Relaxed surfaces of Mo3S7Br4 (R-3m)

Miller indices refer to the conventional cell with roughly a = 12.3 Å, c = 18.8 Å. A slab's termination, or an adsorbate's site, needn't be the most stable one. Unless it was free, the lattice is the bulk crystal's, which may come from another functional.

A (11-26) slab (32 Br, 24 Mo and 56 S atoms), relaxed in r2SCAN+D4:
112
Lattice="15.4467 0 0 5.5947 18.9599 0 0 0 30.2452" pbc="T T F"
Br 20.328 18.278 7.306
S 18.479 16.518 8.571
S 13.086 0.718 9.16
Br 5.322 14.287 9.721
S 17.236 15.474 9.876
Br 14.556 11.742 9.967
S 5.677 17.732 9.997
Mo 17.343 17.944 10.11
Br 14.888 18.096 10.122
S 6.668 11.308 10.177
S 11.944 1.37 10.777
Br 4.268 7.821 10.759
S 3.49 11.305 10.78
Mo 19.366 16.312 10.804
Br 15.621 2.084 11.015
Br 9.881 11.397 10.996
Mo 13.935 0.003 11.3
S 12.863 9.78 11.265
Mo 5.387 9.885 11.499
Mo 5.395 12.566 11.729
S 7.534 8.715 11.903
S 12.887 12.919 11.992
S 5.81 17.342 12.032
Br 15.482 7.722 12.203
Mo 7.609 11.148 12.345
S 17.966 17.5 12.283
S 1.518 4.76 12.442
S 7.528 13.631 12.434
S 15.492 11.112 12.55
S 11.76 8.602 12.561
Br 19.244 14.477 12.73
S 13.707 4.648 12.77
Br 9.289 4.82 12.776
S 3.822 11.091 12.818
Mo 11.711 11.055 12.943
Mo 15.564 3.147 13.443
Mo 13.897 9.538 13.412
Br 4.627 4.582 13.518
S 6.471 9.393 13.554
S 11.808 13.421 13.685
Br 15.491 14.324 13.725
Br 13.955 1.012 13.757
S 2.212 1.916 13.949
S 6.47 12.604 13.87
S 7.526 2.857 14.024
Mo 15.531 5.783 14.01
Mo 13.922 12.165 14.024
Br 9.424 10.85 14.294
Mo 2.244 4.297 14.637
S 15.802 10.638 14.553
S 7.498 5.987 14.693
S 13.89 4.217 14.787
Br 9.251 16.616 14.765
Br 10.022 0.843 15.036
S 2.151 6.753 14.981
S 12.575 10.554 15.055
Br 13.939 7.594 15.21
S 16.981 16.844 15.19
S 6.363 1.685 15.264
S 10.071 4.22 15.458
Br 4.858 10.781 15.48
S 1.016 2.451 15.552
Mo 6.27 4.141 15.608
S 13.754 16.76 15.692
Br 20.132 16.547 15.951
Mo 8.43 2.654 16.236
S 16.435 5.58 16.221
Mo 15.633 15.232 16.221
S 6.302 6.522 16.297
S 7.639 14.793 16.375
Br 10.006 7.426 16.488
Br 14.065 13.073 16.52
S 17.748 13.976 16.56
Br 3.887 3.856 16.727
S 7.638 18.005 16.691
Mo 8.397 5.29 16.802
Mo 15.658 17.859 16.833
Mo 17.844 16.342 17.303
S 10.287 16.307 17.427
Br 14.672 3.617 17.47
S 10.254 3.79 17.475
Br 10.312 12.921 17.515
S 14.064 16.286 17.695
S 17.795 18.795 17.684
S 6.997 3.677 17.803
S 6.581 13.767 17.812
Mo 6.501 16.25 17.901
Br 8.479 0.715 18.043
S 11.59 9.898 17.962
S 8.299 10.055 18.213
S 16.668 14.479 18.253
S 6.576 18.683 18.342
Mo 8.714 14.831 18.516
Mo 8.722 17.512 18.747
Mo 10.026 8.434 18.945
S 16.693 17.618 18.98
Br 8.34 6.354 19.23
Br 19.674 16 19.249
Mo 10.189 11.085 19.441
Br 4.247 0.616 19.486
S 12.017 7.068 19.469
S 10.619 16.092 19.465
Br 14.668 9.302 20.123
Mo 12.212 9.453 20.135
S 7.441 16.089 20.068
S 8.432 9.665 20.248
Br 15 15.655 20.278
S 12.32 11.923 20.369
Br 8.787 13.11 20.524
S 10.876 7.719 21.086
S 11.077 10.879 21.674
Br 9.228 9.119 22.939
